Relaxed point defects in MgSnN2 (Pna21)

Each is one defect in a periodic cell, named by the atoms that it adds and removes. Nearby atoms may have rearranged, and its site needn't be the most stable one. Unless it was free, the lattice is the bulk crystal's, which may come from another functional.

N in place of one Sn atom (Mg16N33Sn15, charge +1), loosely relaxed in r2SCAN:
64
Lattice="-5.9131 -6.8783 5.4768 5.9131 -6.8783 5.4768 -5.9131 6.8783 5.4768" pbc="T T T"
N 0.529 -2.577 2.074
Sn -0.548 -0.933 2.641
N -0.426 -0.812 4.71
N -3.312 -6.052 4.832
N 2.396 -6.026 4.828
N -3.392 -2.605 4.829
N -0.441 -4.251 4.864
N -3.438 0.861 4.861
Sn -2.469 -4.375 5.448
Sn 0.425 -6.013 5.486
Sn 3.337 -4.367 5.539
Mg -5.341 -2.645 5.508
Mg 0.501 -2.539 5.499
Mg -2.431 -0.867 5.462
Sn -5.407 0.849 5.49
Sn -2.426 2.555 5.487
Mg -5.351 4.312 5.492
N -5.866 -6.022 6.968
N -2.456 -4.244 7.55
N 0.476 -9.521 7.628
N -2.432 -7.8 7.574
N 3.396 -7.78 7.573
N 0.452 -6.047 7.572
N 3.366 -4.281 7.587
N -5.383 -2.567 7.567
N -2.408 -0.842 7.609
N -5.444 0.835 7.564
N -2.442 2.57 7.586
N 0.484 -2.454 7.686
Mg -3.321 -6.017 8.04
Mg -6.449 -4.245 8.122
Sn -3.421 -9.48 8.218
Sn 2.454 -9.514 8.24
Sn -0.474 -7.771 8.231
Mg -0.478 -4.268 8.211
Sn -3.415 -2.57 8.216
Sn -6.4 -0.87 8.23
Mg -3.466 0.858 8.208
Mg -6.398 2.567 8.231
Mg 2.435 -6.038 8.25
Sn -0.465 -0.707 8.271
N -3.438 -6.007 10.169
N -6.393 -4.341 10.223
N -3.371 -9.498 10.303
N -0.427 -7.777 10.31
N -0.462 -4.292 10.314
N -9.303 -2.614 10.32
N -3.39 -2.603 10.296
N -6.328 -0.895 10.304
N -0.497 -11.736 10.48
N -0.449 -0.399 10.518
Mg -2.434 -7.734 10.92
Sn -5.369 -6.009 10.9
Sn -2.438 -4.324 10.929
Mg -8.359 -0.846 10.942
Mg -5.406 -2.626 10.955
Mg -2.61 -0.845 10.992
N -0.257 -12.944 11.13
N -2.432 -7.758 13.011
N -5.365 -6.007 12.971
N -2.465 -4.293 13.002
Sn -3.435 -9.406 13.73
Mg -6.367 -4.399 13.727
Mg -3.396 -6.024 13.776

N in place of one Sn atom (Mg16N33Sn15, charge -1), loosely relaxed in r2SCAN:
64
Lattice="-5.9131 -6.8783 5.4768 5.9131 -6.8783 5.4768 -5.9131 6.8783 5.4768" pbc="T T T"
N 0.51 -2.652 2.117
Sn -0.563 -1.004 2.722
N 2.44 -5.983 4.847
N -3.409 -2.581 4.837
N -0.483 -0.822 4.79
N -3.446 0.874 4.844
N -0.486 -4.259 4.888
Sn -2.421 2.572 5.444
Sn 0.467 -5.993 5.478
Sn -2.519 -4.371 5.45
Sn 3.461 -4.259 5.457
Mg -5.432 -2.581 5.458
Mg 0.447 -2.539 5.538
Mg -2.453 -0.851 5.498
Sn -5.409 0.895 5.487
Mg -5.357 4.271 5.535
N -5.671 -6.423 5.747
N -5.599 -6.276 7.098
N -2.478 2.589 7.519
N -2.459 -7.798 7.577
N 3.386 -7.783 7.617
N 0.441 -6.024 7.565
N -2.503 -4.264 7.556
N 3.389 -4.288 7.561
N -5.372 -2.545 7.566
N -5.436 0.839 7.568
N 0.473 -2.458 7.693
N -2.372 -0.829 7.651
Mg -3.454 -6.039 8.018
Mg -6.398 -4.312 7.999
Sn 2.416 -9.5 8.242
Sn -0.493 -7.754 8.221
Mg 2.437 -6.019 8.221
Mg -0.508 -4.265 8.2
Sn -3.412 -2.547 8.216
Sn -6.41 -0.865 8.219
Mg -3.441 0.88 8.227
Sn -3.442 -9.49 8.265
Mg -6.423 2.542 8.264
Sn -0.424 -0.703 8.385
N -0.62 -10.959 10.245
N -3.48 -5.988 10.18
N -6.384 -4.348 10.168
N -3.523 -9.435 10.331
N -0.458 -7.666 10.295
N -0.489 -4.271 10.305
N -9.315 -2.605 10.294
N -3.362 -2.568 10.293
N -6.316 -0.874 10.289
N -9.142 0.791 10.26
N -0.367 -0.648 10.707
Mg -2.471 -7.734 10.892
Sn -5.408 -6.016 10.936
Sn -2.462 -4.313 10.928
Mg -5.388 -2.608 10.891
Mg -8.333 -0.874 10.946
Mg -2.543 -0.808 11.035
N -2.442 -7.757 12.991
N -5.404 -5.967 13.014
N -2.485 -4.284 13.004
N -5.42 -2.562 12.986
Sn -3.433 -9.434 13.696
Mg -3.419 -6.019 13.75
Mg -6.406 -4.264 13.746

N in place of one Sn atom (Mg16N33Sn15, charge -3), loosely relaxed in r2SCAN:
64
Lattice="-5.9131 -6.8783 5.4768 5.9131 -6.8783 5.4768 -5.9131 6.8783 5.4768" pbc="T T T"
Sn -0.521 -0.908 2.802
N 2.425 -5.986 4.809
N -0.498 -4.323 4.808
N -3.447 -2.647 4.83
N -3.445 0.851 4.8
N -0.578 -0.999 4.872
Sn -2.531 -4.437 5.418
Sn 3.447 -4.26 5.407
Mg -5.445 -2.651 5.443
Mg -5.367 4.286 5.381
Sn 0.462 -6.018 5.455
Mg 0.444 -2.622 5.477
Mg -2.489 -0.918 5.505
Sn -5.403 0.858 5.457
Sn -2.457 2.56 5.464
N 5.317 -6.746 5.676
N -5.817 -5.83 5.744
N -2.428 -7.8 7.536
N 0.467 -6.082 7.543
N -2.472 -4.315 7.529
N 3.452 -4.333 7.511
N 0.541 -2.658 7.506
N -5.454 0.818 7.538
N -2.551 2.575 7.524
N -5.44 4.313 7.464
N 3.432 -7.798 7.56
N -5.396 -2.598 7.557
N -2.453 -0.889 7.569
Sn -3.481 -9.462 8.186
Sn 2.458 -9.496 8.241
Sn -0.474 -7.805 8.204
Mg -3.402 -6.054 8.222
Mg 2.476 -6.047 8.175
Mg -6.38 -4.338 8.218
Mg -0.483 -4.319 8.161
Sn -3.414 -2.598 8.178
Sn -6.408 -0.902 8.207
Mg -3.443 0.823 8.19
Mg -6.408 2.564 8.202
Sn -0.417 -0.9 8.323
N -5.394 -6.081 8.4
N -0.645 -10.988 10.115
N -9.165 0.767 10.142
N -9.327 -2.621 10.248
N -3.516 -9.441 10.254
N -0.431 -7.724 10.279
N -0.461 -4.304 10.275
N -6.436 -4.246 10.347
N -3.368 -2.588 10.273
N -6.315 -0.893 10.276
N -3.315 -6.017 10.354
Sn -5.418 -6.087 10.663
Mg -2.44 -7.771 10.916
Mg -5.379 -2.605 10.928
Mg -8.364 -0.867 10.892
Sn -2.425 -4.301 10.957
Mg -2.529 -0.803 10.958
N -5.46 -6.109 12.839
N -2.427 -7.831 12.985
N -2.466 -4.281 13.02
N -5.382 -2.594 12.998
Sn -3.442 -9.507 13.641
Mg -3.494 -6.07 13.629
Mg -6.393 -4.384 13.594

N in place of one Sn atom (Mg16N33Sn15, charge +2, atomic moments summing to 0.6 μB), loosely relaxed in r2SCAN:
64
Lattice="-5.9131 -6.8783 5.4768 5.9131 -6.8783 5.4768 -5.9131 6.8783 5.4768" pbc="T T T"
N 0.528 -2.577 2.079
Sn -0.547 -0.933 2.642
N -0.43 -0.815 4.712
N 2.404 -6.027 4.821
N -3.413 -2.606 4.824
N -0.45 -4.27 4.857
N -3.449 0.861 4.854
Sn 0.447 -6.025 5.494
Sn 3.345 -4.369 5.535
Sn -2.42 -4.276 5.489
Mg -5.359 -2.622 5.512
Mg 0.51 -2.539 5.493
Mg -2.442 -0.855 5.457
Sn -5.413 0.854 5.49
Sn -2.438 2.549 5.482
Mg -5.363 4.307 5.497
N -5.848 -6.027 6.956
N 0.47 -9.518 7.624
N -2.445 -7.789 7.585
N 3.399 -7.775 7.57
N 0.445 -6.045 7.573
N -2.475 -4.258 7.56
N 3.37 -4.284 7.58
N -5.391 -2.569 7.568
N -2.417 -0.853 7.601
N -5.448 0.836 7.563
N -2.45 2.573 7.578
N 0.479 -2.465 7.671
Mg -6.451 -4.249 8.123
Sn -3.426 -9.486 8.223
Sn 2.447 -9.501 8.226
Sn -0.475 -7.772 8.236
Mg -3.27 -6.022 8.168
Mg 2.434 -6.036 8.247
Mg -0.472 -4.268 8.223
Sn -3.433 -2.56 8.227
Sn -6.398 -0.868 8.224
Mg -3.467 0.857 8.2
Mg -6.392 2.57 8.22
Sn -0.477 -0.726 8.26
N -3.437 -6.004 10.234
N -6.403 -4.338 10.224
N -9.075 0.837 10.229
N -3.371 -9.504 10.303
N -0.436 -7.769 10.31
N -0.473 -4.289 10.317
N -9.319 -2.617 10.316
N -3.4 -2.599 10.301
N -6.362 -0.875 10.303
N -0.487 -11.751 10.462
N -0.419 -0.414 10.506
Mg -2.434 -7.744 10.932
Sn -5.388 -6.005 10.904
Sn -2.438 -4.307 10.947
Mg -5.419 -2.621 10.952
Mg -8.344 -0.92 10.982
Mg -2.599 -0.846 10.988
N -0.244 -12.954 11.118
N -2.434 -7.763 13.021
N -5.385 -6.013 12.976
N -2.464 -4.284 13.017
Mg -3.41 -6.024 13.65
Sn -3.441 -9.416 13.726
Mg -6.383 -4.396 13.717

N in place of one Sn atom (Mg16N33Sn15, charge -2, atomic moments summing to 0.7 μB), loosely relaxed in r2SCAN:
64
Lattice="-5.9131 -6.8783 5.4768 5.9131 -6.8783 5.4768 -5.9131 6.8783 5.4768" pbc="T T T"
N 0.494 -2.562 2.095
Sn -0.498 -0.88 2.824
N 2.446 -5.99 4.847
N -3.436 -2.614 4.835
N -3.453 0.884 4.825
N -0.519 -4.315 4.859
N -0.554 -0.925 4.944
Sn -2.558 -4.415 5.44
Sn 0.476 -5.997 5.492
Sn 3.506 -4.272 5.452
Mg -5.445 -2.637 5.461
Mg 0.456 -2.616 5.484
Mg -2.525 -0.878 5.478
Sn -5.41 0.876 5.489
Sn -2.455 2.589 5.493
Mg -5.364 4.24 5.512
N 0.54 -9.423 7.543
N -2.479 -4.28 7.544
N -2.429 -7.782 7.577
N 3.471 -7.756 7.563
N 0.468 -6.044 7.578
N 3.406 -4.281 7.554
N 0.501 -2.576 7.593
N -5.408 -2.546 7.574
N -2.498 -0.862 7.586
N -5.454 0.853 7.569
N -2.527 2.594 7.556
Sn -0.466 -0.783 7.9
Sn 2.469 -9.458 8.248
Sn -0.477 -7.768 8.243
Mg -3.412 -6.035 8.205
Mg 2.476 -6.012 8.2
Mg -6.41 -4.293 8.185
Mg -0.5 -4.299 8.201
Sn -3.452 -2.599 8.209
Sn -6.413 -0.858 8.24
Mg -3.461 0.874 8.232
Sn -3.449 -9.452 8.258
N -5.413 -6.031 8.337
Mg -6.41 2.584 8.252
N -0.594 -11.007 10.186
N -0.396 -0.828 10.196
N -9.244 0.775 10.205
N -3.501 -9.45 10.321
N -0.436 -7.702 10.314
N -3.318 -5.996 10.341
N -0.466 -4.286 10.307
N -6.449 -4.195 10.323
N -9.35 -2.595 10.296
N -3.382 -2.591 10.292
N -6.34 -0.851 10.31
Sn -5.399 -5.99 10.607
Mg -2.447 -7.753 10.945
Mg -8.38 -0.852 10.945
Sn -2.423 -4.295 10.986
Mg -5.4 -2.568 10.951
Mg -2.558 -0.831 10.979
N -5.416 -5.977 12.82
N -2.441 -7.778 13.025
N -2.465 -4.257 13.05
Sn -3.442 -9.452 13.696
Mg -3.48 -6.021 13.667
Mg -6.385 -4.309 13.675
N -5.779 -6.759 16.243

Mg in place of one N atom (Mg17N31Sn16, charge +1), loosely relaxed in r2SCAN:
64
Lattice="-5.9131 -6.8783 5.4768 5.9131 -6.8783 5.4768 -5.9131 6.8783 5.4768" pbc="T T T"
Sn -0.337 -1.014 2.6
Mg -1.485 1.058 3.589
N -0.474 -0.669 4.7
N -3.325 0.969 4.74
N -3.449 -5.913 4.849
N -0.472 -4.214 4.762
N -3.371 -2.531 4.794
N 2.478 -5.944 4.861
Mg -5.354 -2.464 5.288
Sn 0.461 -5.961 5.366
Mg -5.367 4.322 5.392
Sn -5.388 -5.943 5.517
Sn 3.467 -4.258 5.523
Sn -2.411 -4.239 5.492
Mg 0.494 -2.493 5.469
Mg -2.435 -0.842 5.525
Sn -5.338 0.906 5.462
Sn -2.448 2.732 5.564
N 0.366 -5.992 7.446
N -2.378 -4.291 7.546
N -5.408 0.784 7.535
N -5.298 4.205 7.491
N 0.532 -9.388 7.554
N -2.485 -7.735 7.551
N 3.55 -7.607 7.622
N -5.521 -5.958 7.625
N 3.515 -4.292 7.632
N 0.543 -2.522 7.568
N -2.396 -0.866 7.589
N -2.428 2.607 7.613
Mg 2.242 -5.966 8.011
Mg -6.176 -3.875 8.019
Sn -3.489 -2.603 8.14
Sn -6.459 -0.991 8.105
Sn 2.516 -9.367 8.189
Sn -0.518 -7.689 8.156
Mg -3.424 -5.957 8.193
Mg -0.454 -4.246 8.189
Sn -0.451 -0.823 8.241
Mg -3.416 0.836 8.227
Mg -6.378 2.534 8.16
Sn -3.381 -9.445 8.269
N -0.426 -7.638 10.238
N -6.422 -4.312 10.198
N -6.383 -0.795 10.232
N -3.398 -9.419 10.338
N -3.389 -5.933 10.279
N -0.42 -4.286 10.283
N -9.302 -2.51 10.285
N -3.361 -2.544 10.282
N -0.42 -0.777 10.338
N -0.462 -11.087 10.405
Sn -2.39 -4.231 10.924
Mg -5.375 -2.513 10.901
Mg -8.362 -0.772 10.909
Mg -2.433 -0.801 10.924
Mg -2.427 -7.657 10.953
Sn -5.294 -5.943 11.008
N -2.576 -7.615 13.024
N -2.448 -4.19 13.01
N -5.44 -5.955 13.059
Sn -3.397 -9.376 13.681
Mg -3.445 -5.906 13.708
Mg -6.355 -4.235 13.734

Mg in place of one N atom (Mg17N31Sn16, charge +3), loosely relaxed in r2SCAN:
64
Lattice="-5.9131 -6.8783 5.4768 5.9131 -6.8783 5.4768 -5.9131 6.8783 5.4768" pbc="T T T"
Sn -0.37 -1.004 2.632
Mg -1.441 1.166 3.583
N -0.479 -0.659 4.717
N -3.328 0.996 4.74
N -3.416 -5.942 4.82
N -0.499 -4.221 4.796
N -3.35 -2.52 4.774
N 2.458 -5.963 4.852
Sn 0.46 -5.944 5.399
Sn -5.339 0.94 5.43
Mg -5.379 4.313 5.409
Sn -5.351 -6.034 5.478
Sn 3.414 -4.268 5.486
Sn -2.452 -4.231 5.474
Mg 0.488 -2.484 5.462
Mg -2.445 -0.816 5.49
Sn -2.44 2.729 5.611
N 0.334 -5.951 7.463
Mg -6.214 -4.022 7.477
N -5.369 0.846 7.515
N -5.31 4.227 7.509
N -2.497 -7.702 7.55
N 3.531 -7.616 7.607
N -5.513 -5.996 7.588
N 3.513 -4.308 7.604
N -2.571 -4.194 7.556
N 0.559 -2.524 7.56
N -2.42 -0.827 7.574
N 0.519 -9.393 7.673
N -2.413 2.636 7.661
Mg 2.232 -5.979 8.04
Sn 2.547 -9.379 8.167
Sn -0.544 -7.655 8.162
Mg -3.472 -5.962 8.233
Mg -0.533 -4.208 8.172
Sn -3.495 -2.473 8.241
Sn -6.285 -0.88 8.195
Sn -0.456 -0.848 8.235
Mg -3.4 0.891 8.228
Mg -6.376 2.565 8.181
Sn -3.391 -9.414 8.27
N -0.429 -7.606 10.243
N -3.402 -9.409 10.338
N -3.394 -5.962 10.326
N -6.417 -4.309 10.276
N -0.451 -4.267 10.259
N -9.307 -2.521 10.309
N -3.415 -2.546 10.319
N -6.343 -0.821 10.271
N -0.454 -0.81 10.316
Mg 0.567 -9.334 10.427
N -0.436 -11.092 10.582
Sn -2.402 -4.252 10.926
Mg -8.349 -0.793 10.918
Mg -2.448 -0.798 10.946
Mg -2.398 -7.681 10.96
Sn -5.308 -5.945 11.035
Mg -5.412 -2.566 10.976
N -2.442 -4.218 13.002
N -2.346 -7.769 13.051
N -5.39 -6.005 13.101
Sn -3.394 -9.437 13.719
Mg -3.36 -5.987 13.681
Mg -6.342 -4.284 13.757

Mg in place of one N atom (Mg17N31Sn16, charge +5), loosely relaxed in r2SCAN:
64
Lattice="-5.9131 -6.8783 5.4768 5.9131 -6.8783 5.4768 -5.9131 6.8783 5.4768" pbc="T T T"
Sn -0.345 -1.026 2.637
Mg -1.482 1.087 3.611
N -0.486 -0.662 4.715
N -3.334 0.984 4.749
N -3.418 -5.952 4.812
N 2.47 -5.969 4.848
N -0.488 -4.231 4.791
N -3.357 -2.526 4.782
Sn 0.496 -5.919 5.427
Sn -2.448 -4.239 5.426
Sn -5.338 0.933 5.394
Mg -5.381 4.314 5.403
Sn -5.348 -6.04 5.492
Sn 3.407 -4.262 5.486
Mg 0.485 -2.476 5.455
Mg -2.451 -0.831 5.485
Sn -2.438 2.731 5.586
N 0.336 -5.969 7.47
N -2.565 -4.229 7.526
Mg -6.285 -4.146 7.511
N -5.356 0.859 7.497
N -5.292 4.224 7.486
N -2.498 -7.712 7.562
N 3.552 -7.607 7.629
N -5.497 -6.035 7.593
N 3.473 -4.322 7.601
N 0.535 -2.523 7.553
N -2.382 -0.801 7.565
N -2.411 2.626 7.635
N 0.528 -9.395 7.671
Mg 2.229 -5.996 8.043
Sn 2.557 -9.363 8.17
Sn -0.551 -7.667 8.165
Mg -3.471 -5.987 8.236
Mg -0.486 -4.239 8.172
Sn -0.387 -0.805 8.228
Mg -3.388 0.896 8.236
Mg -6.353 2.624 8.187
Sn -3.386 -9.431 8.261
Sn -6.546 -0.55 8.288
Sn -3.121 -2.493 8.36
N -6.419 -4.295 10.192
N -3.413 -9.421 10.325
N -0.436 -7.616 10.251
N -3.391 -5.959 10.316
N -0.457 -4.268 10.254
N -9.31 -2.518 10.299
N -6.355 -0.806 10.284
N -0.448 -0.804 10.298
Mg 0.556 -9.351 10.358
N -3.388 -2.55 10.362
N -0.431 -11.087 10.644
Mg -2.418 -7.696 10.911
Sn -5.312 -5.935 10.984
Sn -2.381 -4.303 10.978
Mg -5.419 -2.577 10.968
Mg -8.393 -0.802 10.962
Mg -2.418 -0.761 10.991
N -2.448 -7.768 13.006
N -2.429 -4.222 13.036
N -5.405 -5.966 13.051
Sn -3.429 -9.475 13.724
Mg -3.437 -5.936 13.681
Mg -6.358 -4.274 13.734

Mg in place of one N atom (Mg17N31Sn16, charge +2, atomic moments summing to 0.7 μB), loosely relaxed in r2SCAN:
64
Lattice="-5.9131 -6.8783 5.4768 5.9131 -6.8783 5.4768 -5.9131 6.8783 5.4768" pbc="T T T"
Sn -0.332 -1.012 2.602
Mg -1.513 1.032 3.591
N -0.482 -0.675 4.7
N -3.335 0.971 4.732
N -3.442 -5.922 4.84
N -0.485 -4.217 4.775
N -3.375 -2.529 4.791
N 2.473 -5.944 4.866
Mg -5.367 -2.48 5.168
Sn 0.462 -5.954 5.373
Sn -5.34 0.916 5.448
Mg -5.369 4.321 5.395
Sn -5.383 -5.957 5.509
Sn 3.469 -4.26 5.516
Sn -2.43 -4.236 5.481
Mg 0.493 -2.494 5.464
Mg -2.446 -0.843 5.522
Sn -2.449 2.728 5.559
N 0.336 -5.972 7.447
N -2.457 -4.246 7.549
N -5.388 0.811 7.526
N -5.293 4.208 7.495
N 0.532 -9.385 7.583
N -2.488 -7.727 7.551
N 3.55 -7.598 7.629
N -5.515 -5.964 7.616
N 3.525 -4.294 7.628
N 0.546 -2.517 7.565
N -2.401 -0.843 7.59
N -2.417 2.615 7.605
Mg 2.221 -5.954 8.005
Mg -6.183 -3.939 8.019
Sn -6.388 -0.936 8.138
Sn 2.526 -9.362 8.185
Sn -0.526 -7.681 8.158
Mg -3.434 -5.963 8.203
Mg -0.492 -4.227 8.183
Sn -3.475 -2.541 8.196
Sn -0.449 -0.823 8.244
Mg -3.404 0.867 8.231
Mg -6.376 2.549 8.169
Sn -3.375 -9.442 8.269
N -0.427 -7.631 10.241
N -6.422 -4.319 10.189
N -6.368 -0.805 10.243
N -3.397 -9.421 10.338
N -3.388 -5.941 10.293
N -0.432 -4.28 10.274
N -9.303 -2.512 10.285
N -3.376 -2.541 10.307
N -0.428 -0.783 10.335
N -0.463 -11.106 10.397
Mg -2.417 -7.668 10.948
Sn -2.392 -4.24 10.932
Mg -5.386 -2.528 10.93
Mg -8.362 -0.778 10.911
Mg -2.434 -0.791 10.941
Sn -5.301 -5.954 10.997
N -2.485 -7.669 13.03
N -2.445 -4.194 13.013
N -5.415 -5.976 13.053
Sn -3.399 -9.398 13.689
Mg -3.413 -5.934 13.697
Mg -6.346 -4.255 13.722

Mg in place of one N atom (Mg17N31Sn16, charge +4, atomic moments summing to 0.6 μB), loosely relaxed in r2SCAN:
64
Lattice="-5.9131 -6.8783 5.4768 5.9131 -6.8783 5.4768 -5.9131 6.8783 5.4768" pbc="T T T"
Sn -0.353 -1.022 2.631
Mg -1.468 1.115 3.596
N -0.484 -0.662 4.712
N -3.332 0.989 4.74
N -3.421 -5.945 4.816
N -0.497 -4.224 4.793
N -3.354 -2.521 4.78
N 2.464 -5.961 4.851
Sn 0.477 -5.928 5.409
Sn -2.453 -4.236 5.446
Sn -5.336 0.938 5.411
Mg -5.379 4.314 5.407
Sn -5.353 -6.032 5.488
Sn 3.417 -4.264 5.493
Mg 0.488 -2.481 5.456
Mg -2.447 -0.823 5.491
Sn -2.436 2.729 5.592
N 0.325 -5.957 7.464
N -2.576 -4.208 7.539
Mg -6.236 -4.068 7.549
N -5.36 0.852 7.504
N -5.299 4.217 7.5
N -2.498 -7.709 7.552
N 3.543 -7.607 7.619
N -5.505 -6.018 7.593
N 3.495 -4.315 7.607
N 0.547 -2.522 7.554
N -2.401 -0.81 7.572
N -2.405 2.632 7.641
N 0.525 -9.393 7.674
Mg 2.223 -5.982 8.036
Sn 2.553 -9.369 8.171
Sn -0.549 -7.663 8.163
Mg -3.472 -5.979 8.233
Mg -0.517 -4.215 8.174
Sn -0.425 -0.832 8.238
Sn -6.391 -0.746 8.235
Mg -3.39 0.9 8.232
Mg -6.371 2.587 8.184
Sn -3.385 -9.425 8.267
Sn -3.34 -2.475 8.293
N -0.431 -7.609 10.246
N -6.415 -4.299 10.223
N -3.405 -9.417 10.332
N -3.393 -5.96 10.321
N -0.453 -4.267 10.256
N -9.308 -2.521 10.302
N -3.403 -2.546 10.342
N -6.347 -0.812 10.282
N -0.45 -0.806 10.312
Mg 0.559 -9.344 10.404
N -0.435 -11.092 10.605
Mg -2.407 -7.688 10.935
Sn -2.391 -4.274 10.947
Mg -8.373 -0.796 10.935
Sn -5.313 -5.941 11.005
Mg -5.415 -2.569 10.975
Mg -2.433 -0.777 10.967
N -2.39 -7.774 13.03
N -2.439 -4.217 13.013
N -5.397 -5.992 13.072
Sn -3.414 -9.458 13.72
Mg -3.39 -5.965 13.68
Mg -6.343 -4.279 13.745

Mg in place of one Sn atom (Mg17N32Sn15, charge -1, atomic moments summing to 0.7 μB), loosely relaxed in r2SCAN:
64
Lattice="-5.9131 -6.8783 5.4768 5.9131 -6.8783 5.4768 -5.9131 6.8783 5.4768" pbc="T T T"
N 0.501 -2.58 2.094
Sn -0.493 -0.859 2.7
N 2.445 -6 4.833
N -0.499 -4.301 4.84
N -3.416 -2.591 4.823
N -0.468 -0.837 4.799
N -3.453 0.876 4.833
N -3.447 -6.011 4.856
Mg -5.416 -6.015 5.449
Sn 0.487 -6.005 5.479
Sn -2.488 -4.339 5.468
Sn 3.481 -4.306 5.471
Mg -5.428 -2.604 5.457
Mg 0.479 -2.574 5.469
Mg -2.455 -0.86 5.465
Sn -5.416 0.864 5.482
Sn -2.456 2.577 5.48
Mg -5.43 4.321 5.463
N 0.498 -9.452 7.569
N -2.45 -7.769 7.571
N 3.443 -7.757 7.572
N -5.446 -6.031 7.6
N 0.46 -6.036 7.562
N -2.482 -4.267 7.562
N 3.407 -4.278 7.561
N -5.408 -2.549 7.569
N 0.494 -2.542 7.572
N -2.443 -0.866 7.568
N -5.446 0.844 7.563
N -2.48 2.595 7.563
Mg -3.45 -6.021 8.147
Sn -3.454 -9.46 8.231
Sn 2.461 -9.458 8.225
Sn -0.493 -7.747 8.218
Mg 2.462 -6.02 8.201
Mg -6.405 -4.296 8.156
Mg -0.491 -4.282 8.2
Sn -3.443 -2.564 8.214
Sn -6.415 -0.861 8.224
Mg -3.444 0.856 8.212
Mg -6.41 2.582 8.217
Sn -0.49 -0.844 8.303
N -0.505 -11.18 10.335
N -3.442 -9.473 10.307
N -0.465 -7.715 10.297
N -3.46 -6.003 10.283
N -6.411 -4.321 10.289
N -0.498 -4.32 10.306
N -9.332 -2.604 10.296
N -3.438 -2.603 10.297
N -0.486 -0.864 10.338
N -6.376 -0.847 10.302
Mg -2.469 -7.739 10.934
Sn -2.464 -4.302 10.947
Mg -5.427 -2.586 10.94
Mg -2.446 -0.85 10.938
Mg -8.402 -0.836 10.936
Sn -5.418 -6.021 10.958
N -2.461 -7.746 13.041
N -5.446 -6.036 13.032
N -2.495 -4.288 13.03
Sn -3.458 -9.45 13.692
Mg -3.46 -6.021 13.737
Mg -6.393 -4.307 13.737

Sn in place of one N atom (Mg16N31Sn17, charge +1), loosely relaxed in r2SCAN:
64
Lattice="-5.9131 -6.8783 5.4768 5.9131 -6.8783 5.4768 -5.9131 6.8783 5.4768" pbc="T T T"
N 0.529 -2.576 2.092
Sn -0.445 -0.91 2.745
N -3.385 -2.568 4.745
N -0.497 -4.268 4.843
N -0.446 -0.825 4.813
N -3.444 0.865 4.849
N 2.434 -6.002 4.854
N -3.468 -5.933 4.889
Sn -5.435 -5.986 5.485
Sn 0.498 -5.941 5.523
Sn 3.453 -4.313 5.472
Sn -2.448 -4.247 5.534
Mg 0.5 -2.563 5.505
Mg -2.438 -0.849 5.495
Sn -5.402 0.825 5.533
Sn -2.526 2.598 5.51
Mg -5.401 4.284 5.477
Sn -5.571 -2.713 7.056
N -2.506 -7.735 7.602
N 3.516 -7.677 7.555
N -5.445 -6.039 7.577
N 0.48 -6.015 7.592
N -2.351 -4.285 7.611
N 3.34 -4.304 7.563
N 0.526 -2.551 7.589
N -2.345 -0.818 7.601
N -5.45 0.873 7.608
N -2.568 2.605 7.554
N 0.506 -9.439 7.737
Sn 2.592 -9.408 8.123
Sn -0.554 -7.655 8.173
Mg 2.406 -6.05 8.234
Mg -3.434 -5.961 8.21
Mg -3.449 0.844 8.242
Mg -6.38 2.608 8.234
Sn -3.451 -9.446 8.272
Mg -0.407 -4.278 8.256
Sn -3.249 -2.537 8.326
Sn -0.408 -0.835 8.254
Sn -6.559 -0.694 8.41
Mg -6.737 -4.758 8.457
Mg 0.47 -9.626 9.913
N -0.617 -11.367 10.061
N -3.41 -9.464 10.344
N -0.445 -7.766 10.309
N -3.415 -5.999 10.291
N -0.448 -4.348 10.341
N -9.326 -2.57 10.297
N -0.418 -0.854 10.329
N -6.418 -4.306 10.408
N -3.367 -2.588 10.415
N -6.43 -0.775 10.477
Mg -2.417 -0.809 10.944
Mg -2.451 -7.727 11.002
Sn -5.353 -6.039 10.969
Sn -2.406 -4.331 10.971
Mg -5.411 -2.549 11.007
Mg -8.448 -0.815 10.997
N -5.4 -6.027 13.01
N -2.441 -4.274 13.04
N -2.573 -7.631 13.104
Mg -6.501 -4.404 13.482
Sn -3.437 -9.407 13.701
Mg -3.483 -5.924 13.746

Sn in place of one N atom (Mg16N31Sn17, charge +3), loosely relaxed in r2SCAN:
64
Lattice="-5.9131 -6.8783 5.4768 5.9131 -6.8783 5.4768 -5.9131 6.8783 5.4768" pbc="T T T"
Sn -0.336 -1.008 2.595
Mg -1.497 1.03 3.617
N -0.479 -0.656 4.687
N -3.324 0.966 4.735
N -3.447 -5.92 4.845
N -0.467 -4.224 4.753
N -3.362 -2.541 4.799
N 2.474 -5.961 4.862
Mg -5.365 -2.511 5.07
Sn 0.474 -5.942 5.39
Sn -5.339 0.885 5.446
Mg -5.372 4.325 5.389
Sn -5.389 -5.943 5.485
Sn 3.454 -4.271 5.485
Sn -2.402 -4.248 5.476
Mg 0.484 -2.499 5.455
Mg -2.448 -0.854 5.528
Sn -2.491 2.738 5.554
N 0.377 -5.996 7.456
N -2.343 -4.314 7.532
N -5.405 0.753 7.53
N -5.292 4.221 7.485
N 0.54 -9.389 7.616
N -2.494 -7.738 7.563
N 3.562 -7.604 7.626
N -5.517 -5.901 7.607
N 3.535 -4.284 7.617
N 0.523 -2.523 7.554
N -2.423 -0.891 7.594
N -2.448 2.597 7.591
Mg 2.249 -5.994 8.008
Sn -6.09 -3.671 8.059
Sn 2.546 -9.37 8.193
Sn -0.529 -7.679 8.161
Mg -3.405 -5.957 8.188
Mg -0.434 -4.259 8.198
Sn -3.348 -2.659 8.228
Sn -6.579 -0.831 8.205
Sn -0.461 -0.828 8.239
Mg -3.42 0.82 8.234
Mg -6.366 2.549 8.161
Sn -3.381 -9.449 8.273
N -0.435 -7.651 10.248
N -6.415 -4.288 10.189
N -3.407 -9.426 10.34
N -3.38 -5.93 10.268
N -0.41 -4.295 10.295
N -3.349 -2.557 10.332
N -9.306 -2.499 10.263
N -6.387 -0.792 10.284
N -0.422 -0.78 10.33
N -0.488 -11.119 10.361
Mg -2.432 -7.667 10.926
Mg -8.389 -0.774 10.944
Mg -2.423 -0.797 10.938
Sn -5.272 -5.971 10.993
Sn -2.368 -4.259 10.957
Mg -5.352 -2.49 10.98
N -2.609 -7.614 13.001
N -5.464 -5.967 13.032
N -2.44 -4.209 13.029
Sn -3.438 -9.375 13.67
Mg -3.476 -5.896 13.71
Mg -6.38 -4.254 13.695
